Relaxed surfaces of Ti3SnO (Cmcm)

Miller indices refer to the conventional cell with roughly a = 3.2 Å, b = 11.2 Å, c = 8.4 Å. A slab's termination, or an adsorbate's site, needn't be the most stable one. Unless it was free, the lattice is the bulk crystal's, which may come from another functional.

A (023) slab (20 O, 20 Sn and 60 Ti atoms), relaxed in r2SCAN:
100
Lattice="6.2573 0 0 1.5643 18.794 0 0 0 27.2974" pbc="T T F"
O 1.564 17.12 7.752
Sn 3.156 13.68 7.906
Sn 6.23 13.68 7.906
Ti 1.548 4.002 8.152
Ti 4.709 4.004 8.153
Ti 3.103 18.009 8.409
Ti 6.283 18.009 8.41
Sn 3.127 6.386 8.516
Sn 6.258 6.396 8.5
Ti 1.564 8.764 8.684
Ti 4.692 8.761 8.684
O 3.128 10.133 8.684
O 6.258 10.132 8.685
Ti 3.129 1.816 9.009
Ti 6.257 1.806 9.055
Ti 1.565 11.527 9.051
Ti 4.693 11.517 9.057
Ti 1.564 15.67 9.184
Ti 4.693 15.71 9.312
O 1.555 2.907 9.871
O 4.702 2.907 9.871
Ti 3.129 4.186 10.477
Ti 6.257 4.215 10.484
Ti 3.128 9.486 10.735
Ti 6.258 9.488 10.735
Sn 4.693 18.348 10.689
Sn 1.565 18.363 10.74
Ti 3.129 13.613 10.792
Ti 6.257 13.611 10.792
Ti 1.562 6.994 11.042
Ti 4.695 6.994 11.041
O 1.564 14.942 11.226
O 4.693 14.927 11.28
Ti 1.574 1.778 11.59
Ti 4.684 1.778 11.589
Ti 3.123 16.227 11.728
Ti 6.263 16.227 11.727
Sn 1.565 11.522 11.894
Sn 4.692 11.518 11.897
O 3.129 7.972 12.123
O 6.257 7.976 12.125
Sn 1.57 4.717 12.782
Sn 4.687 4.717 12.782
Ti 1.565 8.977 13.166
Ti 4.692 8.977 13.168
Ti 1.565 14.321 13.316
Ti 4.693 14.339 13.331
Ti 1.564 18.586 13.468
Ti 4.693 18.573 13.451
O 1.564 1.18 13.649
O 4.693 1.18 13.649
Ti 3.129 2.567 13.829
Ti 6.258 2.581 13.846
Ti 3.128 6.833 13.982
Ti 6.257 6.815 13.966
Ti 3.128 12.176 14.131
Ti 6.258 12.177 14.13
Sn 3.123 16.437 14.515
Sn 6.263 16.437 14.515
O 1.564 13.182 15.175
O 4.694 13.178 15.173
Sn 3.128 9.632 15.404
Sn 6.258 9.636 15.401
Ti 1.57 4.927 15.57
Ti 4.687 4.926 15.57
Ti 1.555 0.582 15.708
Ti 4.702 0.582 15.708
O 6.257 6.227 16.018
O 3.129 6.212 16.071
Ti 3.131 14.159 16.255
Ti 6.255 14.159 16.256
Ti 1.564 7.541 16.505
Ti 4.693 7.542 16.505
Sn 3.128 2.791 16.557
Sn 6.257 2.806 16.609
Ti 1.565 11.668 16.562
Ti 4.692 11.665 16.562
Ti 4.693 16.938 16.814
Ti 1.564 16.967 16.82
O 3.138 18.247 17.427
O 6.248 18.247 17.427
Ti 6.257 5.444 17.985
Ti 3.129 5.483 18.113
Ti 3.129 0.553 18.242
Ti 3.128 9.626 18.247
Ti 6.257 9.636 18.241
Ti 6.257 0.543 18.288
O 1.565 11.02 18.614
O 4.692 11.021 18.612
Ti 3.129 12.39 18.613
Ti 6.258 12.393 18.613
Sn 1.566 14.768 18.782
Sn 4.692 14.758 18.797
Ti 1.59 3.144 18.889
Ti 4.667 3.145 18.888
Ti 6.241 17.15 19.145
Ti 3.145 17.151 19.146
Sn 1.537 7.473 19.392
Sn 4.72 7.473 19.392
O 3.129 4.034 19.546

A (021) slab (12 O, 12 Sn and 36 Ti atoms), relaxed in r2SCAN:
60
Lattice="3.1286 0 0 0 20.2934 0 0 0 28.6999" pbc="T T F"
O 0 16.548 7.647
Sn 0 9.917 8.075
Sn 1.564 20.121 8.199
Ti 1.564 4.76 8.43
Ti 0 14.766 8.39
Ti 1.564 17.351 8.476
Ti 0 7.181 8.627
Ti 0 2.115 8.939
Ti 1.564 12.214 8.882
O 1.564 3.108 9.808
O 0 13.221 9.768
Ti 1.564 9.265 10.619
Ti 1.564 14.276 10.689
Ti 0 19.415 10.652
Ti 0 4.082 10.77
Sn 1.564 6.453 10.861
Sn 0 16.65 10.851
Ti 1.564 1.531 11.218
Ti 0 11.68 11.18
O 0 9.704 11.893
O 1.564 19.845 11.948
Ti 0 7.761 12.878
Ti 1.564 17.911 12.917
Sn 0 2.822 13.245
Ti 1.564 10.171 13.199
Sn 1.564 12.995 13.176
Ti 0 0.012 13.264
Ti 0 15.371 13.335
Ti 1.564 5.213 13.372
O 0 6.166 14.35
O 1.564 16.313 14.35
Ti 1.564 7.119 15.328
Ti 0 12.32 15.436
Ti 0 17.255 15.365
Ti 1.564 2.161 15.501
Sn 0 9.51 15.455
Sn 1.564 19.631 15.524
Ti 0 4.571 15.822
Ti 1.564 14.714 15.783
O 0 2.628 16.807
O 1.564 12.78 16.752
Ti 0 0.652 17.52
Ti 1.564 10.801 17.482
Sn 1.564 5.879 17.839
Sn 0 15.976 17.849
Ti 0 8.25 17.93
Ti 0 13.21 18.047
Ti 1.564 18.35 18.011
Ti 1.564 3.067 18.081
O 1.564 9.224 18.892
O 0 19.405 18.931
Ti 1.564 0.118 19.818
Ti 0 10.217 19.761
Ti 0 5.151 20.073
Ti 1.564 15.275 20.224
Ti 1.564 7.572 20.27
Ti 0 17.86 20.31
Sn 1.564 12.505 20.501
Sn 0 2.415 20.625
O 0 16.078 21.053

A (112) slab (10 O, 10 Sn and 30 Ti atoms), relaxed in r2SCAN with the first 16 atoms held:
50
Lattice="5.8077 0 0 1.6854 10.3916 0 0 0 26.9734" pbc="T T F"
Ti 0.882 2.613 11.507
Sn 2.766 4.724 11.662
O 4.965 1.701 12.259
O 5.808 6.897 12.259
Sn 3.042 9.07 12.856
Ti 3.24 0.79 13.012
Ti 4.658 3.475 13.417
Ti 4.083 6.485 13.367
Ti 6.69 5.563 13.606
Ti 6.115 8.572 13.557
Ti 5.847 0.866 13.961
Sn 1.923 2.977 14.117
O 4.965 5.15 14.714
O 5.808 10.346 14.714
Sn 2.199 7.323 15.311
Ti 4.083 9.434 15.467
Sn 3.09 2.23 7.628
O 7.471 10.39 7.651
Ti 4.893 4.217 8.301
Ti 0.413 1.649 8.626
Sn 3.445 6.566 8.627
Ti 5.818 10.107 8.578
Ti 6.292 6.864 8.738
Ti 2.556 9.166 8.79
Ti 1.803 4.247 9.099
O 5.848 3.41 9.842
O 6.645 8.624 9.825
Sn 2.226 0.473 10.421
Ti 4.078 2.531 10.525
Ti 4.87 8.157 10.833
Ti 5.459 5.27 10.871
Ti 1.763 7.295 11.141
Ti 6.96 10.309 11.112
Ti 3.198 4.773 15.827
Ti 3.809 1.735 15.867
Ti 5.306 6.818 16.039
Ti 5.904 3.888 16.081
Ti 6.66 9.495 16.402
Sn 1.031 1.179 16.582
O 4.172 3.452 17.096
O 4.888 8.606 17.147
Ti 3.109 7.821 18.016
Ti 2.475 2.966 18.083
Sn 1.364 5.465 18.141
Ti 2.995 0.041 18.25
Ti 5.046 2.195 18.432
Ti 4.381 5.187 18.377
Ti 5.807 7.79 18.735
O 4.214 6.863 19.303
Sn 1.744 9.971 19.279

A (021) slab (6 O, 6 Sn and 18 Ti atoms), relaxed in r2SCAN with the first 10 atoms held:
30
Lattice="3.1286 0 0 1.5643 10.1467 0 0 0 27.7992" pbc="T T F"
O 3.129 9.698 12.017
Ti 3.129 7.756 12.917
Sn 3.129 2.817 13.12
Ti 3.129 0.041 13.315
Ti 1.564 5.164 13.39
O 3.129 6.166 14.35
Ti 1.564 7.168 15.31
Ti 1.564 2.144 15.385
Sn 3.129 9.515 15.58
Ti 3.129 4.576 15.783
O 1.564 6.338 7.679
Sn 3.129 9.855 8.234
Ti 1.564 4.54 8.367
Ti 3.129 7.109 8.534
Ti 3.129 2.013 8.875
O 1.564 3.018 9.761
Ti 3.129 4.087 10.646
Ti 1.564 9.222 10.709
Sn 1.564 6.446 10.901
Ti 1.564 1.474 11.175
O 3.129 2.63 16.705
Ti 3.129 0.68 17.57
Sn 1.564 5.898 17.796
Ti 1.564 3.093 17.992
Ti 3.129 8.256 18.022
O 1.564 9.228 18.975
Ti 1.564 0.039 19.857
Ti 3.129 5.122 20.011
Ti 1.564 7.519 20.305
Sn 3.129 2.368 20.511

A (001) slab (4 O, 4 Sn and 12 Ti atoms), relaxed in r2SCAN with the first 7 atoms held:
20
Lattice="3.1286 0 0 1.5643 5.5931 0 0 0 29.8219" pbc="T T F"
Ti 3.129 4.24 13.393
O 0 0 13.7
Ti 1.564 1.353 14.006
Sn 3.129 2.872 15.816
Ti 1.564 5.274 15.816
Ti 1.564 1.353 17.626
O 0 0 17.933
Sn 3.129 2.69 7.087
Ti 1.564 5.024 7.562
Ti 1.564 1.4 9.111
O 3.129 0.018 9.529
Ti 3.129 4.182 9.694
Ti 3.129 0.312 11.579
Sn 1.564 2.723 11.572
Ti 3.129 4.264 18.224
Sn 1.564 2.72 20.018
Ti 3.129 0.239 20.125
Ti 3.129 4.109 21.926
Ti 1.564 1.25 22.324
O 1.564 5.484 22.355

A (011) slab (8 O, 8 Sn and 24 Ti atoms), relaxed in r2SCAN:
40
Lattice="3.1286 0 0 0 14.0287 0 0 0 27.8165" pbc="T T F"
Ti 0 12.73 7.477
Ti 1.564 10.57 7.824
Sn 1.564 0.923 8.265
Ti 0 3.186 8.746
Sn 1.564 7.997 8.702
O 1.564 4.514 8.973
O 0 11.346 8.965
Ti 0 5.779 9.582
Ti 1.564 12.472 9.859
Ti 0 9.875 10.398
Ti 0 0.967 10.849
Ti 1.564 3.498 10.884
Ti 1.564 7.611 11.572
O 1.564 1.799 12.027
Sn 0 12.453 12.216
Sn 0 5.351 12.331
O 0 8.828 12.286
Ti 1.564 10.14 12.816
Ti 0 2.635 13.197
Ti 1.564 0.356 13.632
Ti 0 7.915 14.185
Ti 1.564 5.635 14.62
Ti 0 12.159 15.001
Sn 1.564 2.919 15.486
O 1.564 13.471 15.53
Sn 1.564 9.846 15.601
O 0 6.471 15.789
Ti 0 0.659 16.245
Ti 0 4.772 16.933
Ti 1.564 7.303 16.967
Ti 1.564 12.424 17.419
Ti 0 9.827 17.958
Ti 1.564 2.491 18.234
O 0 3.756 18.843
O 1.564 10.953 18.851
Sn 0 0.274 19.114
Ti 1.564 5.085 19.071
Sn 0 7.347 19.551
Ti 0 11.729 19.993
Ti 1.564 9.569 20.339

A (113) slab (12 O, 12 Sn and 36 Ti atoms), relaxed in r2SCAN with the first 23 atoms held:
60
Lattice="5.8077 0 0 2.5281 12.3846 0 0 0 26.6018" pbc="T T F"
Ti 4.083 1.851 10.997
Ti 7.8 11.57 11.013
O 6.65 7.986 11.469
Ti 0.882 1.738 11.942
Ti 5.501 4.403 11.926
O 4.965 0.695 12.499
Sn 2.766 3.776 12.513
Ti 1.725 6.411 12.525
Ti 4.926 7.362 12.474
Sn 3.884 9.998 12.485
Ti 6.957 9.371 13.073
Ti 5.769 12.036 13.056
O 5.808 5.787 13.529
Ti 4.658 2.204 13.985
Ti 2.567 11.923 14.002
Ti 4.083 5.163 14.533
Sn 3.042 7.799 14.545
Sn 1.923 1.577 14.573
Ti 0.882 4.212 14.584
O 6.65 10.88 14.559
Ti 6.115 7.171 15.132
Ti 4.926 9.837 15.116
O 4.965 3.588 15.589
O 2.54 12.295 7.649
Sn 4.258 8.24 7.896
Ti 7.106 8.691 8.038
Sn 3.154 2.172 8.1
Ti 2.34 6.11 8.06
Ti 3.413 10.854 8.518
Ti 6.685 11.892 8.519
O 6.587 5.105 8.569
Ti 0.424 1.36 8.945
Ti 4.984 4.062 9.063
O 7.484 10.171 9.442
Ti 6.205 6.724 9.807
Ti 1.783 3.877 9.862
Ti 5.672 9.523 10.306
O 5.832 2.864 10.442
Sn 3.61 5.998 10.459
Ti 2.612 8.596 10.467
Sn 4.755 12.241 10.452
Ti 3.791 0.017 16.03
Ti 7.506 9.704 16.061
Ti 3.157 3.032 16.594
Sn 2.196 5.61 16.604
O 5.772 8.696 16.619
Sn 3.547 11.701 16.624
Ti 5.959 2.083 16.733
Ti 5.392 4.877 17.247
Ti 3.989 7.778 17.262
O 4.121 1.432 17.54
Ti 6.618 7.51 18.02
Ti 5.471 10.249 18.055
Ti 2.379 0.841 18.417
O 4.994 6.492 18.502
Ti 7.523 12.297 18.608
Ti 3.461 5.43 18.999
Sn 2.559 9.556 18.968
Ti 4.515 2.812 19.055
Sn 1.48 3.368 19.188

A (043) slab (12 O, 12 Sn and 36 Ti atoms), relaxed in r2SCAN with the first 22 atoms held:
60
Lattice="3.1286 0 0 1.5643 23.8377 0 0 0 26.3707" pbc="T T F"
Ti 3.129 18.994 11.075
O 1.564 0.93 11.323
Ti 1.564 6.704 11.57
Sn 3.129 4.349 11.766
Ti 1.564 16.545 12.046
Ti 3.129 14.083 12.132
O 3.129 7.874 12.316
Ti 3.129 1.665 12.5
Ti 3.129 23.04 12.586
Sn 3.129 11.399 12.866
Ti 1.564 9.044 13.062
O 1.564 14.818 13.309
Ti 1.564 20.591 13.557
Sn 3.129 18.236 13.752
Ti 3.129 6.595 14.032
Ti 1.564 4.132 14.119
O 3.129 21.761 14.302
Ti 3.129 15.552 14.486
Ti 1.564 13.09 14.573
Sn 1.564 1.449 14.853
Ti 1.564 22.931 15.048
O 3.129 4.867 15.296
Sn 1.564 0.228 7.499
O 1.564 20.611 7.69
Ti 3.129 2.516 8.037
Ti 1.564 10.183 8.213
Ti 3.129 12.415 8.287
O 1.564 3.833 8.364
Ti 3.129 21.508 8.413
Ti 1.564 18.998 8.718
Sn 1.564 7.436 8.756
Ti 3.129 5.032 9.091
O 3.129 10.769 9.458
Sn 1.564 14.392 9.627
Ti 3.129 16.731 9.635
Ti 3.129 0.223 10.066
Ti 1.564 2.668 10.2
O 1.564 17.827 10.399
Ti 1.564 11.7 10.542
Ti 3.129 9.104 10.611
Sn 1.564 21.364 10.858
Ti 3.129 10.595 15.468
Sn 1.564 8.261 15.748
Ti 3.129 20.513 15.998
Ti 1.564 17.881 16.071
O 1.564 11.714 16.207
Ti 3.129 3.117 16.413
Ti 1.564 5.543 16.563
Ti 3.129 12.797 16.952
Sn 1.564 15.156 16.997
O 3.129 18.844 17.14
Ti 1.564 0.775 17.538
Ti 1.564 10.45 17.922
Sn 1.564 22.187 17.854
Ti 3.129 8.087 18.061
O 3.129 1.982 18.258
Ti 3.129 17.179 18.296
Ti 1.564 19.421 18.386
Ti 1.564 3.302 18.592
Sn 3.129 5.602 19.206

A (132) slab (10 O, 10 Sn and 30 Ti atoms), relaxed in r2SCAN:
50
Lattice="7.3011 0 0 -3.2791 9.7288 0 0 0 24.7715" pbc="T T F"
Sn 3.376 1.649 7.407
Ti 0.56 1.803 7.746
Ti 3.867 8.517 7.997
O 0.138 3.736 8.172
Ti 2.185 4.053 8.309
O 1.989 8.584 8.258
Sn 4.426 5.847 8.419
Ti 5.429 3.278 8.468
Ti 0.072 8.691 8.689
Ti -0.181 5.496 9.193
Ti 5.552 0.581 9.332
Ti 2.107 7.147 9.732
Sn 1.178 0.302 9.845
Ti 0.049 2.863 10.214
Ti 3.209 2.114 10.319
O 5.275 2.504 10.333
O 0.041 7.342 10.261
Ti -1.994 7.368 10.682
Sn 2.174 4.626 10.933
Ti 4.978 4.488 11.084
Ti 0.279 9.117 11.466
Sn 3.134 8.909 11.751
Ti -0.005 6.121 11.958
Ti 5.298 1.691 12.199
O 3.279 1.322 12.386
O -2.011 6.186 12.386
Ti 1.261 0.953 12.572
Ti 3.284 6.252 12.813
Sn 0.145 3.464 13.02
Ti 3 3.256 13.305
Ti -1.699 7.884 13.688
Sn 1.105 7.746 13.838
Ti 5.273 5.005 14.09
O 1.283 0.14 14.438
Ti 3.349 0.53 14.452
O 3.238 5.031 14.51
Ti 3.23 9.509 14.558
Sn 5.381 2.342 14.926
Ti 1.173 5.225 15.039
Ti 1.006 2.062 15.439
Ti 3.46 6.877 15.578
Ti 3.207 3.681 16.082
Ti -2.15 9.094 16.303
Sn -1.147 6.525 16.352
O 1.29 3.788 16.514
Ti 1.094 8.32 16.462
O 3.141 8.637 16.599
Ti -0.588 3.856 16.775
Ti 5.998 0.841 17.026
Sn 3.182 0.995 17.364

A (112) slab (20 O, 20 Sn and 60 Ti atoms), relaxed in r2SCAN:
100
Lattice="10.5274 0 0 -1.8596 11.4656 0 0 0 26.9734" pbc="T T F"
O 3.406 0.687 7.649
Sn -1.091 9.458 7.646
Sn -0.187 3.386 7.658
O 7.698 6.285 7.678
Ti 2.227 2.084 8.216
Ti 1.137 7.871 8.311
Ti 7.877 2.205 8.534
Ti 5.022 1.176 8.571
Ti 9.421 6.074 8.647
Ti 7.284 7.899 8.649
Sn 4.221 3.913 8.711
Sn 3.348 9.507 8.675
Ti 10.33 0.529 8.77
Ti 6.648 5.202 8.812
Ti 3.997 6.771 8.753
Ti 5.641 10.991 8.928
Ti 0.825 10.925 8.983
Ti 1.613 5.136 9.08
O 1.551 1.085 9.827
O 5.873 6.844 9.787
O 6.743 1.137 9.859
O 0.539 6.753 9.853
Sn 8.545 4.114 10.431
Ti -0.613 8.376 10.499
Sn 7.634 9.919 10.479
Ti 0.407 2.704 10.566
Ti 5.103 8.507 10.78
Ti 3.261 1.748 10.914
Ti 5.999 2.773 10.853
Ti 2.322 7.436 10.858
Ti 8.501 1.112 11.093
Ti 4.694 5.732 11.127
Ti 7.569 6.774 11.127
Ti 3.73 11.419 11.108
Ti 0.875 0.157 11.525
Ti -0.108 5.822 11.531
Sn 1.374 10.015 11.617
Sn 2.351 4.322 11.673
O 4.951 1.625 12.238
O 4.011 7.409 12.222
O 9.284 7.395 12.241
O 10.228 1.698 12.251
Sn 5.7 10.439 12.832
Sn 6.613 4.703 12.853
Ti 9.078 3.218 13.056
Ti 8.148 8.914 13.075
Ti 3.312 9.017 13.348
Ti 1.409 2.232 13.45
Ti 4.252 3.227 13.371
Ti 0.455 7.976 13.435
Ti 6.653 1.621 13.539
Ti 5.699 7.365 13.524
Ti 3.796 0.58 13.626
Ti 2.856 6.37 13.603
Ti 9.488 0.684 13.898
Ti 8.557 6.379 13.918
Sn 0.495 4.895 14.121
Sn -0.451 10.624 14.142
O 8.352 2.203 14.732
O 7.407 7.9 14.722
O 2.157 7.973 14.735
O 3.097 2.189 14.751
Sn 4.757 5.276 15.3
Ti 7.216 3.776 15.442
Ti 6.233 9.441 15.449
Sn 3.874 11.048 15.356
Ti 10.067 2.823 15.847
Ti 2.413 3.865 15.846
Ti 9.134 8.485 15.881
Ti 1.518 9.644 15.865
Ti 4.785 2.162 16.116
Ti 1.109 6.825 16.12
Ti 3.847 7.85 16.06
Ti 2.005 1.09 16.193
Ti 6.701 6.894 16.408
Ti 7.721 1.222 16.474
Sn 9.09 5.484 16.542
Sn 8.141 11.144 16.494
O 6.569 2.844 17.12
O 0.365 8.46 17.114
O 5.557 8.513 17.146
O 1.235 2.754 17.187
Ti 5.495 4.461 17.894
Ti -0.393 10.072 18.046
Ti 4.423 10.138 17.991
Ti 3.111 2.827 18.22
Ti 0.46 4.395 18.162
Ti 7.305 9.069 18.204
Sn 3.76 0.09 18.299
Ti -0.176 1.699 18.325
Ti 8.214 3.523 18.326
Sn 2.887 5.684 18.262
Ti -0.769 7.392 18.439
Ti 2.086 8.421 18.402
Ti 5.971 1.727 18.662
Ti 4.881 7.513 18.758
Sn 8.199 0.14 19.328
O 9.937 3.312 19.295
Sn 7.295 6.211 19.315
O 3.702 8.91 19.324

A (112) slab (10 O, 10 Sn and 30 Ti atoms), relaxed in r2SCAN with the first 18 atoms held:
50
Lattice="5.8077 0 0 1.6854 10.3916 0 0 0 26.3764" pbc="T T F"
Sn 1.923 2.977 11.065
O 4.965 5.15 11.662
O 5.808 10.346 11.662
Sn 2.199 7.323 12.259
Ti 4.083 9.434 12.415
Ti 3.815 1.728 12.82
Ti 3.24 4.737 12.77
Ti 5.847 3.815 13.009
Ti 5.272 6.825 12.96
Ti 6.69 9.51 13.364
Sn 1.081 1.23 13.52
O 4.122 3.403 14.117
O 4.965 8.599 14.117
Sn 1.356 5.576 14.714
Ti 3.24 7.687 14.87
Ti 2.398 2.99 15.225
Ti 4.658 10.373 15.274
Ti 4.429 5.077 15.414
Sn 2.293 0.287 7.071
Ti 4.038 2.418 7.708
Sn 2.603 4.764 7.973
Ti 4.897 8.118 7.955
Ti 5.439 5.101 8.113
Ti 6.967 10.229 8.112
Ti 1.704 7.313 8.322
Ti 0.976 2.384 8.486
O 4.993 1.634 9.263
O 5.778 6.842 9.282
Sn 3.091 9.1 9.822
Ti 3.215 0.793 9.966
Ti 3.981 6.351 10.237
Ti 4.635 3.493 10.274
Ti 0.934 5.518 10.546
Ti 6.103 8.548 10.507
Ti 5.83 0.824 10.927
Ti 5.037 2.111 15.485
Ti 5.811 7.761 15.833
Sn 1.877 9.832 15.974
O 3.311 1.676 16.534
O 4.05 6.865 16.558
Ti 2.319 5.992 17.393
Sn 6.39 3.687 17.506
Ti 1.62 1.134 17.602
Ti 3.614 3.391 17.745
Ti 3.716 8.662 17.72
Ti 4.117 0.26 17.86
Ti 5.01 6.001 18.09
O 3.425 5.05 18.685
Sn 6.804 8.065 18.71
O 4.155 10.269 18.744
